Relaxed structures from a DFT study of a Si vacancy near the interface of SiO2 on Si(110)

They can include metastable forms and reference structures, such as a clean host or a free molecule. Learned potentials proposed many of the starting structures, and made any amorphous part.

A periodic cell (H6O73Si151, charge +1, net moment 1 μB), relaxed in r2SCAN:
230
Lattice="10.8886 0 0 0 11.5491 0 -0.1241 0.8352 31.0585" pbc="T T T"
Si 1.519 4.099 0.529
Si 1.497 0.318 0.611
Si 7.918 2.159 0.623
Si 7.95 6.084 0.635
Si 2.861 6.049 0.674
Si 1.43 7.899 0.667
Si 2.716 9.869 0.702
Si 6.622 0.209 0.834
Si 2.901 2.201 0.765
Si 6.664 4.134 0.844
Si 8.064 9.927 0.802
Si 6.68 8.039 0.855
Si 9.496 2.201 2.428
Si 0.021 4.117 2.428
Si 9.51 6.042 2.446
Si 0.006 0.3 2.496
Si 10.875 7.959 2.547
Si 9.537 9.91 2.617
Si 4.063 6.044 2.695
Si 3.982 9.887 2.694
Si 5.336 0.251 2.764
Si 4.042 2.209 2.791
Si 5.391 4.121 2.78
Si 5.373 7.998 2.774
Si 8.175 2.196 4.441
Si 1.284 0.284 4.517
Si 1.275 4.132 4.469
Si 8.177 6.044 4.453
Si 1.287 7.965 4.528
Si 6.808 0.271 4.573
Si 2.623 2.209 4.62
Si 6.827 4.121 4.594
Si 2.644 6.046 4.552
Si 6.818 7.974 4.597
Si 2.623 9.899 4.582
Si 8.173 9.901 4.551
Si 9.486 2.197 6.409
Si 10.834 4.129 6.421
Si 9.477 6.055 6.427
Si 5.412 0.277 6.475
Si 10.84 0.277 6.472
Si 4.046 2.204 6.492
Si 5.42 4.124 6.484
Si 4.049 6.045 6.453
Si 5.412 7.973 6.489
Si 10.845 7.966 6.469
Si 4.043 9.902 6.471
Si 9.496 9.896 6.487
Si 8.119 2.2 8.338
Si 1.326 4.125 8.345
Si 1.34 0.275 8.401
Si 6.757 0.275 8.399
Si 2.689 2.202 8.413
Si 6.759 4.121 8.408
Si 2.701 6.04 8.381
Si 8.11 6.055 8.363
Si 1.34 7.965 8.385
Si 6.744 7.985 8.426
Si 2.691 9.895 8.412
Si 8.118 9.899 8.392
Si 4.033 2.187 10.338
Si 9.493 2.205 10.251
Si -0.03 4.128 10.271
Si 5.416 4.108 10.342
Si 4.056 6.043 10.313
Si 9.497 6.053 10.267
Si -0.02 7.969 10.309
Si 9.5 9.885 10.294
Si 5.399 11.821 10.327
Si 10.836 11.82 10.344
Si 5.388 7.98 10.362
Si 4.013 9.92 10.363
Si 8.16 2.162 12.185
Si 1.334 4.146 12.196
Si 8.154 6.048 12.196
Si 2.712 6.054 12.231
Si 8.139 9.889 12.201
Si 6.775 11.805 12.229
Si 2.656 2.199 12.278
Si 6.801 4.123 12.251
Si 1.333 7.968 12.25
Si 6.773 7.97 12.271
Si 2.653 9.909 12.332
Si 1.283 11.839 12.292
Si 4.082 2.189 14.141
Si 9.543 2.192 14.064
Si 0.006 4.1 14.126
Si 4.094 6.07 14.14
Si 9.492 6.054 14.12
Si 9.446 9.819 14.123
Si 5.43 4.109 14.16
Si 0.01 7.974 14.194
Si 5.432 7.991 14.215
Si 4.047 9.903 14.238
Si 5.423 11.822 14.151
Si 8.268 2.15 16.013
Si 1.474 4.114 15.967
Si 6.825 4.072 16.044
Si 8.094 6.041 15.994
Si 2.727 6.074 16.031
Si 8.107 9.917 16.048
Si 2.787 2.177 16.078
Si 6.791 11.847 16.057
Si 1.345 11.883 16.069
Si 1.308 7.977 16.169
Si 6.725 7.981 16.191
Si 2.658 9.918 16.163
Si 9.516 5.938 17.821
Si 9.66 2.329 17.932
Si 0.191 4.197 17.868
Si 4.136 2.183 18.025
Si 5.492 4.097 18.012
Si 4.054 5.975 17.961
Si 10.691 7.961 18.016
Si 9.439 9.963 17.959
Si -0.03 11.823 18.019
Si 5.47 11.797 18.006
Si 5.295 7.939 18.159
Si 3.99 9.983 18.157
O 8.588 2.76 19.11
O 8.599 5.515 19.13
H 3.239 2.196 19.218
O 1.018 4.339 19.299
O 3.132 5.911 19.317
O 8.545 10.098 19.34
O 6.439 11.704 19.329
O 6.384 4.135 19.403
O 0.895 11.61 19.363
O 6.094 7.672 19.587
O 3.153 10.289 19.551
Si 7.972 4.136 19.721
Si 1.929 5.325 20.218
Si 0.299 7.925 20.304
Si 7.444 10.846 20.26
Si 1.783 10.672 20.353
O 1.067 9.28 20.745
O 1.071 6.574 20.778
H 9.862 7.936 20.947
Si 6.113 8.18 21.124
O 6.672 9.698 21.094
O 8.332 4.109 21.266
O 8.103 11.89 21.297
O 2.511 4.507 21.464
O 1.957 11.481 21.723
O 4.628 8.214 21.781
O 6.989 7.196 22.083
O 3.117 2.099 22.373
O 4.967 3.984 22.36
Si 3.374 3.687 22.532
Si 8.753 4.598 22.732
Si 7.717 0.834 22.794
O 6.622 2.014 22.784
O 9.2 6.163 22.792
Si 2.098 0.983 22.946
O 9.994 3.726 23.255
Si 8.107 7.266 23.277
O 0.727 1.695 23.43
Si 6.098 3.414 23.387
Si 4.444 8.332 23.392
O 8.419 8.86 23.441
O 9.05 1.282 23.557
O 7.386 4.376 23.592
O 7.033 11.162 23.566
O 3.199 9.271 23.756
Si 10.229 2.292 23.975
O 4.125 6.856 23.999
O 5.822 8.924 24.021
O 2.948 4.053 24.06
Si 7.232 9.708 24.195
O 2.698 11.767 24.242
O 0.78 10.082 24.594
H 0.345 9.229 24.661
Si 2.379 10.258 24.749
O 5.356 3.272 24.831
O 7.832 6.84 24.835
Si 3.908 3.796 25.352
Si 3.616 6.694 25.536
O 10.134 2.528 25.582
O 2.012 6.956 25.634
O 7.592 9.914 25.757
O 10.293 7.16 25.912
O 9.082 4.88 26.127
O 4.012 5.231 26.104
Si 8.816 6.474 26.076
H 6.699 0.71 26.276
O 3.267 2.678 26.31
O 2.85 10.009 26.284
O 4.378 7.847 26.363
Si 9.467 3.434 26.746
Si 0.812 7.027 26.713
Si 6.77 10.888 26.779
O 5.297 10.29 26.954
Si 4.068 9.277 27.058
O 8.125 2.798 27.406
O 8.136 7.036 27.427
O 1.367 1.298 27.577
Si 2.646 2.268 27.731
O 0.882 5.741 27.661
O 1.018 8.291 27.686
O 10.473 3.574 28.011
O 7.471 10.859 28.237
O 9.858 12.018 28.35
O 2.176 3.614 28.509
O 9.684 9.414 28.498
O 3.731 1.468 28.632
Si 0.795 4.452 28.607
O 3.851 8.898 28.621
O 7.366 4.95 28.715
Si 0.535 12.114 28.749
Si 7.443 3.351 28.769
Si 7.411 6.549 28.779
O 5.922 2.831 28.855
O 5.903 7.144 28.862
Si 0.358 9.17 28.851
O 1.109 10.606 28.926
Si 8.927 10.795 28.883
Si 4.751 7.995 29.625
Si 4.799 2.045 29.695
O 8.294 2.909 30.092
O 8.287 6.982 30.089
O 0.662 1.325 30.18
O 0.556 4.869 30.154
O 0.471 8.497 30.316
O 3.754 6.996 30.427
O 8.849 10.876 30.493
O 5.52 0.88 30.554
O 5.501 8.996 30.649
H 3.541 10.704 30.625
O 4.006 3.025 30.714
H 5.573 5.03 30.778

A periodic cell (H6O73Si151, charge +1, net moment 1 μB), relaxed in r2SCAN:
230
Lattice="10.8886 0 0 0 11.5491 0 -0.1241 0.8352 31.0585" pbc="T T T"
Si 1.518 4.11 0.528
Si 1.494 0.33 0.608
Si 7.916 2.173 0.625
Si 7.952 6.097 0.635
Si 2.859 6.061 0.679
Si 1.429 7.912 0.674
Si 2.715 9.883 0.707
Si 6.62 0.224 0.841
Si 2.899 2.213 0.763
Si 6.662 4.149 0.843
Si 8.062 9.943 0.805
Si 6.682 8.052 0.859
Si 9.495 2.223 2.424
Si 0.019 4.139 2.427
Si 9.508 6.063 2.449
Si 0.004 0.321 2.492
Si 10.872 7.981 2.552
Si 9.534 9.931 2.619
Si 4.059 6.065 2.7
Si 3.978 9.906 2.7
Si 5.331 0.272 2.767
Si 4.038 2.23 2.79
Si 5.387 4.143 2.778
Si 5.37 8.018 2.777
Si 8.171 2.224 4.434
Si 1.278 0.312 4.513
Si 1.268 4.16 4.47
Si 8.172 6.072 4.454
Si 1.28 7.993 4.534
Si 6.805 0.299 4.575
Si 2.616 2.237 4.618
Si 6.822 4.149 4.592
Si 2.636 6.075 4.555
Si 6.814 8.002 4.601
Si 2.616 9.926 4.587
Si 8.169 9.929 4.553
Si 9.48 2.231 6.399
Si 10.826 4.166 6.422
Si 9.465 6.091 6.433
Si 5.404 0.309 6.473
Si 10.835 0.311 6.468
Si 4.04 2.238 6.488
Si 5.409 4.161 6.478
Si 4.042 6.082 6.453
Si 5.405 8.01 6.492
Si 10.838 7.999 6.476
Si 4.034 9.936 6.479
Si 9.491 9.931 6.49
Si 8.096 2.244 8.311
Si 1.325 4.166 8.344
Si 1.329 0.316 8.396
Si 6.743 0.312 8.4
Si 2.684 2.239 8.406
Si 6.742 4.164 8.401
Si 2.702 6.083 8.385
Si 8.089 6.101 8.367
Si 1.338 8.005 8.39
Si 6.725 8.037 8.439
Si 2.684 9.939 8.423
Si 8.11 9.942 8.396
Si 9.468 2.245 10.209
Si 5.384 0.309 10.329
Si 10.832 0.338 10.327
Si 4.018 2.226 10.339
Si 5.409 4.141 10.341
Si -0.039 4.163 10.262
Si 4.068 6.092 10.318
Si 9.488 6.088 10.261
Si -0.028 8.003 10.311
Si 9.515 9.933 10.285
Si 5.36 8.057 10.376
Si 3.948 9.992 10.418
Si 8.186 2.194 12.171
Si 6.805 4.128 12.242
Si 1.344 4.212 12.177
Si 2.717 6.116 12.227
Si 8.145 6.065 12.191
Si 1.331 8.033 12.248
Si 8.141 9.941 12.186
Si 6.77 11.852 12.229
Si 2.63 2.244 12.259
Si 6.772 7.993 12.287
Si 1.054 0.482 12.415
Si 2.53 10.057 12.381
Si 9.777 1.999 13.893
Si 4.068 2.197 14.122
Si 0.009 4.072 14.091
Si 9.484 6.005 14.112
Si 4.103 6.071 14.136
Si 5.416 11.832 14.147
Si 5.441 4.104 14.155
Si 0.037 7.912 14.206
Si 5.405 8.015 14.211
Si 9.293 9.566 14.17
Si 4.011 9.931 14.232
Si 8.408 2.072 15.884
Si 1.473 4.088 15.94
Si 6.901 3.99 15.997
Si 2.736 6.041 16.029
Si 8.091 6.01 15.987
Si 6.818 11.855 16.031
Si 2.78 2.148 16.065
Si 8.064 9.883 16.109
Si 1.326 7.946 16.192
Si 6.691 7.934 16.195
Si 2.687 9.883 16.198
Si 1.368 11.82 16.176
Si 0.198 4.164 17.844
Si 9.522 5.91 17.814
Si 9.679 2.291 17.893
Si 4.084 5.921 17.941
Si 4.153 2.158 18
Si 5.541 4.047 17.962
Si 10.701 7.928 18.027
Si 9.452 9.928 17.99
Si 5.5 11.781 17.993
Si -0.021 11.795 18.08
Si 5.286 7.906 18.184
Si 4.017 9.963 18.177
O 8.57 2.736 19.033
O 8.61 5.488 19.126
H 3.268 2.191 19.203
O 1.027 4.298 19.273
O 3.186 5.803 19.309
O 6.472 11.682 19.314
O 6.392 4.109 19.38
O 8.555 10.048 19.368
O 0.859 11.572 19.451
O 6.095 7.629 19.602
O 3.17 10.31 19.556
Si 7.98 4.101 19.694
Si 1.956 5.26 20.199
Si 0.34 7.881 20.309
Si 7.45 10.817 20.267
Si 1.803 10.639 20.389
O 1.119 6.525 20.751
O 1.132 9.219 20.756
H 9.912 7.893 20.97
Si 6.107 8.155 21.133
O 6.656 9.677 21.092
O 8.355 4.049 21.238
O 8.107 11.863 21.303
O 2.501 4.436 21.456
O 4.622 8.194 21.788
O 1.978 11.427 21.77
O 6.983 7.171 22.089
O 3.131 2.055 22.397
O 4.967 3.949 22.35
Si 3.377 3.646 22.534
Si 8.758 4.564 22.705
Si 7.721 0.806 22.801
O 6.622 1.982 22.792
O 9.197 6.132 22.765
Si 2.104 0.95 22.975
O 9.995 3.699 23.247
Si 8.112 7.233 23.271
O 0.73 1.671 23.436
Si 6.1 3.39 23.381
Si 4.445 8.313 23.4
O 8.425 8.828 23.438
O 9.054 1.256 23.563
O 7.388 4.354 23.561
O 7.041 11.13 23.568
O 3.206 9.259 23.771
Si 10.231 2.27 23.978
O 4.122 6.839 24.007
O 5.829 8.896 24.023
O 2.954 4.032 24.056
Si 7.241 9.676 24.198
O 2.691 11.748 24.283
O 0.779 10.048 24.605
H 0.347 9.194 24.666
O 5.364 3.267 24.829
O 7.841 6.808 24.829
Si 2.377 10.232 24.769
Si 3.912 3.782 25.351
Si 3.617 6.681 25.545
O 10.134 2.514 25.584
O 2.015 6.955 25.643
O 7.6 9.886 25.759
O 10.296 7.154 25.908
O 9.092 4.868 26.133
O 4.007 5.215 26.108
Si 8.822 6.461 26.077
O 3.276 2.662 26.308
O 2.843 9.981 26.303
H 6.709 12.237 26.254
O 4.386 7.828 26.373
Si 0.81 7.019 26.718
Si 9.47 3.42 26.751
Si 6.776 10.871 26.77
O 5.3 10.277 26.942
Si 4.074 9.261 27.064
O 8.123 2.792 27.409
O 8.139 7.03 27.424
O 1.371 1.288 27.574
Si 2.65 2.259 27.73
O 0.877 5.724 27.652
O 1.008 8.275 27.702
O 10.475 3.556 28.017
O 7.47 10.856 28.231
O 9.857 12.017 28.345
O 2.178 3.607 28.504
O 9.678 9.414 28.505
O 3.733 1.463 28.637
Si 0.797 4.442 28.606
O 3.858 8.895 28.628
O 7.371 4.952 28.714
Si 0.534 12.111 28.747
Si 7.441 3.352 28.769
Si 7.416 6.551 28.78
O 5.918 2.838 28.853
O 5.91 7.146 28.869
Si 0.351 9.167 28.859
O 1.106 10.602 28.926
Si 8.923 10.798 28.883
Si 4.758 7.996 29.634
Si 4.798 2.051 29.697
O 8.289 2.912 30.094
O 8.292 6.987 30.089
O 0.663 1.327 30.174
O 0.56 4.871 30.15
O 0.461 8.505 30.329
O 3.76 7 30.438
O 8.841 10.89 30.492
O 5.522 0.891 30.559
H 3.542 10.715 30.631
O 4.004 3.034 30.712
O 5.505 9.005 30.652
H 5.574 5.044 30.775

A periodic cell (H6O73Si151, charge +2), relaxed in r2SCAN:
230
Lattice="10.8886 0 0 0 11.5491 0 -0.1241 0.8352 31.0585" pbc="T T T"
Si 1.519 4.08 0.524
Si 1.502 0.305 0.612
Si 7.924 2.15 0.629
Si 7.955 6.074 0.638
Si 2.865 6.034 0.671
Si 1.434 7.887 0.662
Si 2.724 9.855 0.707
Si 6.626 0.2 0.838
Si 2.908 2.187 0.772
Si 6.665 4.126 0.848
Si 8.069 9.917 0.807
Si 6.68 8.03 0.859
Si 9.496 2.193 2.44
Si 0.027 4.105 2.432
Si 0.006 0.285 2.496
Si 9.512 6.032 2.455
Si -0.011 7.949 2.55
Si 9.531 9.9 2.643
Si 4.061 6.035 2.701
Si 3.985 9.876 2.701
Si 5.346 0.235 2.775
Si 4.049 2.195 2.799
Si 5.395 4.109 2.787
Si 5.379 7.983 2.784
Si 1.279 0.272 4.513
Si 8.176 2.185 4.457
Si 1.281 4.118 4.474
Si 8.182 6.029 4.464
Si 1.284 7.959 4.536
Si 6.81 0.26 4.594
Si 2.629 2.191 4.627
Si 6.824 4.114 4.607
Si 2.646 6.037 4.563
Si 6.821 7.962 4.614
Si 2.627 9.886 4.589
Si 8.175 9.888 4.6
Si 9.485 2.193 6.427
Si 10.847 4.114 6.429
Si 9.486 6.041 6.437
Si 5.417 0.259 6.497
Si 10.838 0.263 6.468
Si 4.045 2.189 6.506
Si 5.414 4.113 6.499
Si 4.044 6.042 6.471
Si 5.418 7.963 6.507
Si 10.842 7.961 6.483
Si 4.043 9.89 6.482
Si 9.491 9.89 6.563
Si 1.319 0.257 8.39
Si 6.762 0.263 8.431
Si 2.689 2.178 8.424
Si 8.115 2.189 8.362
Si 1.331 4.116 8.362
Si 6.754 4.121 8.42
Si 2.692 6.045 8.401
Si 8.118 6.041 8.366
Si 1.321 7.971 8.404
Si 6.761 7.969 8.446
Si 2.692 9.886 8.417
Si 8.122 9.886 8.518
Si 4.054 2.18 10.341
Si 9.478 2.198 10.28
Si 10.836 4.122 10.268
Si 9.476 6.05 10.289
Si 4.041 6.064 10.332
Si 10.84 7.97 10.338
Si 10.825 11.811 10.312
Si 5.39 4.117 10.352
Si 5.423 7.979 10.377
Si 4.044 9.886 10.354
Si 5.424 11.79 10.363
Si 9.474 9.891 10.516
Si 2.668 2.208 12.25
Si 8.108 2.189 12.193
Si 1.298 4.132 12.19
Si 2.669 6.038 12.248
Si 8.116 6.043 12.207
Si 1.337 11.792 12.193
Si 6.753 4.123 12.258
Si 1.296 7.992 12.269
Si 6.768 7.979 12.342
Si 2.7 9.88 12.293
Si 6.776 11.799 12.308
Si 8.146 9.879 12.577
Si 4.035 2.197 14.145
Si 9.453 2.233 14.103
Si -0.018 4.139 14.124
Si 9.443 6.062 14.133
Si 0.157 0.548 14.167
Si 5.389 4.108 14.181
Si 4.034 6.053 14.153
Si 0.006 7.877 14.221
Si 5.37 7.959 14.232
Si 4.025 9.894 14.242
Si 5.375 11.834 14.182
Si 8.148 9.864 15.657
Si 1.411 4.112 15.979
Si 8.052 6.032 16.009
Si 2.674 6.057 16.037
Si 6.827 11.805 16.015
Si 2.754 2.193 16.084
Si 8.189 2.191 16.054
Si 6.752 4.085 16.089
Si 1.254 7.986 16.203
Si 6.729 8.001 16.151
Si 2.664 9.883 16.186
Si 1.332 11.838 16.159
Si 9.476 5.93 17.835
Si 9.388 9.961 17.75
Si 0.153 4.186 17.897
Si 4.127 2.156 18.006
Si 9.603 2.332 17.96
Si 4.004 5.999 17.972
Si 10.625 7.968 18.024
Si 5.473 11.765 17.965
Si 10.794 11.815 18.045
Si 5.425 4.106 18.053
Si 5.308 7.939 18.155
Si 3.988 9.965 18.166
O 8.368 10.133 19.041
O 8.516 2.763 19.118
O 8.54 5.519 19.13
H 3.243 2.062 19.205
O 1.043 4.311 19.286
O 3.057 6.018 19.311
O 6.327 4.151 19.434
O 0.79 11.521 19.39
O 6.337 11.74 19.358
O 3.126 10.322 19.528
O 6.08 7.609 19.579
Si 7.918 4.145 19.739
Si 1.899 5.34 20.218
Si 7.416 10.836 20.161
Si 0.249 7.929 20.321
Si 1.759 10.645 20.364
O 0.953 6.531 20.763
O 1.112 9.222 20.761
H 9.814 8.006 20.965
O 6.734 9.65 21.011
Si 6.132 8.151 21.108
O 8.145 11.839 21.196
O 8.324 4.117 21.268
O 2.539 4.542 21.444
O 1.934 11.473 21.716
O 4.652 8.234 21.768
O 6.996 7.176 22.082
O 3.1 2.102 22.311
O 4.983 3.957 22.327
Si 3.386 3.682 22.502
Si 7.752 0.805 22.698
O 6.664 1.996 22.692
Si 8.756 4.585 22.74
O 9.204 6.149 22.8
Si 2.108 0.984 22.932
O 10.002 3.71 23.24
Si 6.115 3.369 23.346
Si 8.112 7.252 23.284
O 0.749 1.694 23.441
Si 4.462 8.338 23.383
O 8.433 8.844 23.432
O 9.085 1.249 23.464
O 7.056 11.143 23.474
O 7.39 4.34 23.595
O 3.213 9.274 23.741
Si 10.23 2.269 23.951
O 2.965 4.029 24.033
O 4.137 6.859 23.979
O 5.839 8.928 24.016
Si 7.251 9.716 24.167
O 2.741 11.773 24.215
O 0.808 10.114 24.588
H 0.356 9.275 24.699
Si 2.41 10.27 24.738
O 5.36 3.196 24.78
O 7.836 6.828 24.841
Si 3.932 3.762 25.319
Si 3.637 6.67 25.517
O 10.09 2.489 25.557
O 2.03 6.912 25.634
O 7.619 9.963 25.719
O 10.306 7.14 25.907
O 9.086 4.862 26.121
O 4.062 5.203 26.058
Si 8.828 6.459 26.076
H 6.669 0.719 26.286
O 3.282 2.664 26.294
O 2.884 10.009 26.27
O 4.386 7.821 26.357
Si 9.465 3.412 26.733
Si 0.827 7.01 26.708
Si 6.783 10.893 26.77
Si 4.088 9.255 27.048
O 5.333 10.247 26.955
O 8.13 2.787 27.418
O 8.154 7.023 27.431
O 1.386 1.286 27.572
Si 2.664 2.261 27.718
O 0.88 5.743 27.683
O 1.032 8.29 27.664
O 10.494 3.549 27.982
O 7.494 10.861 28.224
O 9.876 12.012 28.361
O 2.192 3.608 28.494
O 9.7 9.408 28.502
O 3.749 1.465 28.625
Si 0.803 4.433 28.597
O 3.861 8.882 28.614
O 7.386 4.944 28.734
Si 0.556 12.103 28.745
Si 7.458 3.345 28.78
Si 7.426 6.543 28.783
Si 0.377 9.16 28.839
O 5.937 2.829 28.879
O 5.917 7.134 28.87
O 1.129 10.595 28.926
Si 8.942 10.788 28.885
Si 4.758 7.984 29.622
Si 4.806 2.038 29.699
O 8.311 2.903 30.106
O 8.296 6.983 30.098
O 0.687 1.316 30.178
O 0.558 4.828 30.153
O 0.492 8.481 30.305
O 3.761 6.987 30.431
O 8.852 10.862 30.5
O 5.52 0.87 30.565
H 3.553 10.698 30.634
O 4.008 3.012 30.72
O 5.5 8.983 30.657
H 5.569 5.019 30.787

A periodic cell (H6O73Si151, charge +2), relaxed in r2SCAN:
230
Lattice="10.8886 0 0 0 11.5491 0 -0.1241 0.8352 31.0585" pbc="T T T"
Si 1.524 4.099 0.537
Si 1.502 0.325 0.61
Si 7.964 6.096 0.625
Si 7.927 2.17 0.65
Si 2.871 6.051 0.682
Si 1.441 7.906 0.674
Si 2.728 9.877 0.71
Si 2.913 2.204 0.777
Si 8.073 9.939 0.802
Si 6.628 0.221 0.854
Si 6.675 4.149 0.851
Si 6.686 8.049 0.853
Si 0.028 4.125 2.443
Si 0.014 0.31 2.499
Si 9.498 2.212 2.472
Si 9.517 6.055 2.451
Si -0.001 7.967 2.558
Si 9.543 9.921 2.623
Si 4.07 6.051 2.708
Si 3.99 9.899 2.705
Si 5.348 0.26 2.787
Si 4.054 2.222 2.803
Si 5.41 4.13 2.792
Si 5.382 8.004 2.779
Si 1.287 0.3 4.515
Si 8.185 2.208 4.507
Si 1.279 4.141 4.485
Si 8.188 6.056 4.462
Si 1.299 7.978 4.54
Si 6.818 0.286 4.601
Si 2.635 2.219 4.629
Si 6.836 4.137 4.616
Si 2.654 6.051 4.569
Si 6.823 7.986 4.606
Si 2.634 9.913 4.595
Si 8.182 9.909 4.562
Si 10.841 4.139 6.444
Si 9.489 6.072 6.438
Si 5.426 0.295 6.502
Si 10.85 0.292 6.47
Si 4.053 2.221 6.507
Si 9.491 2.215 6.506
Si 5.433 4.132 6.506
Si 4.053 6.054 6.476
Si 5.414 7.985 6.5
Si 10.859 7.981 6.483
Si 4.051 9.923 6.488
Si 9.504 9.913 6.501
Si 1.328 0.301 8.394
Si 6.772 0.298 8.434
Si 2.697 2.216 8.422
Si 1.321 4.134 8.372
Si 6.772 4.14 8.438
Si 2.703 6.049 8.405
Si 8.118 6.069 8.368
Si 1.35 7.99 8.404
Si 6.754 7.998 8.43
Si 2.704 9.924 8.427
Si 8.124 9.913 8.409
Si 8.134 2.214 8.487
Si 10.841 0.296 10.322
Si 4.05 2.218 10.346
Si 10.827 4.143 10.292
Si 4.067 6.059 10.331
Si 9.487 6.082 10.283
Si -0.033 7.995 10.31
Si 9.493 9.918 10.323
Si 5.433 0.31 10.36
Si 5.438 4.119 10.366
Si 5.4 7.997 10.37
Si 4.047 9.944 10.367
Si 9.476 2.22 10.503
Si 1.333 4.137 12.174
Si 2.689 6.089 12.24
Si 8.127 6.076 12.199
Si 1.31 8.007 12.247
Si 8.144 9.912 12.242
Si 1.288 11.863 12.249
Si 2.681 2.209 12.257
Si 6.792 4.14 12.307
Si 6.768 8.009 12.285
Si 2.672 9.917 12.295
Si 6.794 11.842 12.3
Si 8.158 2.21 12.586
Si 4.072 2.199 14.134
Si 0.142 4.416 14.147
Si 4.057 6.108 14.141
Si 9.442 6.133 14.133
Si 5.373 4.154 14.165
Si 0.008 8.014 14.202
Si 5.406 8.015 14.216
Si 4.004 9.912 14.233
Si 9.454 9.909 14.192
Si 0.009 11.734 14.201
Si 5.382 11.811 14.16
Si 8.296 2.209 15.582
Si 1.503 4.113 15.998
Si 6.82 4.076 15.989
Si 2.716 6.117 16.035
Si 8.039 6.074 16
Si 6.826 11.907 15.992
Si 2.795 2.164 16.076
Si 8.05 9.914 16.073
Si 1.322 11.873 16.119
Si 1.279 7.996 16.188
Si 6.664 8.007 16.205
Si 2.665 9.905 16.18
Si 9.639 2.357 17.698
Si 0.158 4.233 17.842
Si 9.483 5.97 17.8
Si 4.144 2.192 18.018
Si 5.501 4.095 17.98
Si 4.042 5.967 17.968
Si 10.658 7.978 18.016
Si 9.398 9.968 17.967
Si 5.516 11.837 17.975
Si 10.808 11.833 18.014
Si 5.248 7.954 18.178
Si 3.999 10.032 18.152
O 8.485 2.791 18.8
O 8.586 5.522 19.112
H 3.255 2.205 19.216
O 0.938 4.328 19.296
O 3.113 5.811 19.304
O 6.47 11.712 19.299
O 6.37 4.148 19.384
O 8.546 10.08 19.37
O 0.814 11.665 19.384
O 3.136 10.428 19.503
Si 7.972 4.107 19.628
O 6.065 7.678 19.585
Si 1.884 5.294 20.215
Si 0.299 7.94 20.294
Si 1.754 10.723 20.33
Si 7.437 10.845 20.267
O 1.069 6.582 20.742
O 1.11 9.285 20.665
H 9.884 7.98 20.975
O 8.443 3.961 21.144
Si 6.08 8.185 21.125
O 6.631 9.708 21.08
O 8.094 11.891 21.298
O 2.427 4.477 21.473
O 1.91 11.474 21.729
O 4.594 8.221 21.776
O 6.952 7.185 22.062
O 4.907 3.958 22.307
O 3.07 2.082 22.374
Si 3.321 3.668 22.529
Si 8.751 4.551 22.621
O 9.166 6.126 22.663
Si 7.683 0.821 22.796
O 6.562 1.976 22.757
Si 2.055 0.97 22.958
Si 8.1 7.222 23.231
Si 6.057 3.401 23.32
O 9.968 3.721 23.252
O 0.68 1.675 23.428
O 7.349 4.369 23.425
Si 4.426 8.325 23.393
O 8.409 8.818 23.414
O 8.994 1.298 23.576
O 7.027 11.126 23.552
O 3.19 9.272 23.767
Si 10.194 2.289 23.981
O 4.104 6.848 23.993
O 5.816 8.896 24.012
O 2.93 4.041 24.062
Si 7.232 9.671 24.181
O 2.66 11.759 24.251
O 0.765 10.056 24.616
H 0.33 9.207 24.715
O 5.361 3.3 24.788
O 7.862 6.775 24.788
Si 2.363 10.248 24.765
Si 3.913 3.795 25.34
Si 3.61 6.688 25.535
O 10.127 2.516 25.588
O 2.007 6.948 25.642
O 7.598 9.879 25.741
O 10.293 7.144 25.912
O 9.08 4.859 26.142
O 4.011 5.225 26.099
Si 8.818 6.45 26.061
H 6.714 12.233 26.239
O 3.304 2.666 26.308
O 2.85 10.008 26.296
O 4.376 7.839 26.36
Si 0.808 7.019 26.721
Si 9.472 3.417 26.761
Si 6.784 10.867 26.758
O 5.31 10.274 26.949
Si 4.074 9.27 27.057
O 8.137 2.784 27.438
O 8.117 7.026 27.4
O 1.394 1.292 27.578
Si 2.671 2.267 27.727
O 0.876 5.739 27.677
O 1.012 8.287 27.69
O 10.49 3.555 28.018
O 7.487 10.86 28.216
O 9.877 12.019 28.347
O 2.195 3.615 28.501
O 9.689 9.415 28.518
O 3.752 1.473 28.642
Si 0.808 4.442 28.609
O 3.858 8.893 28.623
O 7.398 4.951 28.742
Si 0.554 12.112 28.746
Si 7.466 3.352 28.797
Si 7.419 6.552 28.77
O 5.943 2.84 28.891
O 5.908 7.135 28.868
Si 0.365 9.169 28.858
O 1.121 10.603 28.936
Si 8.935 10.803 28.878
Si 4.759 7.993 29.625
Si 4.81 2.052 29.71
O 8.315 2.915 30.127
O 8.294 7.005 30.08
O 0.679 1.328 30.178
O 0.571 4.852 30.162
O 0.484 8.497 30.327
O 3.765 6.999 30.441
O 8.841 10.903 30.489
O 5.522 0.887 30.582
O 5.508 8.996 30.649
H 3.558 10.715 30.638
O 4.013 3.034 30.726
H 5.574 5.032 30.794
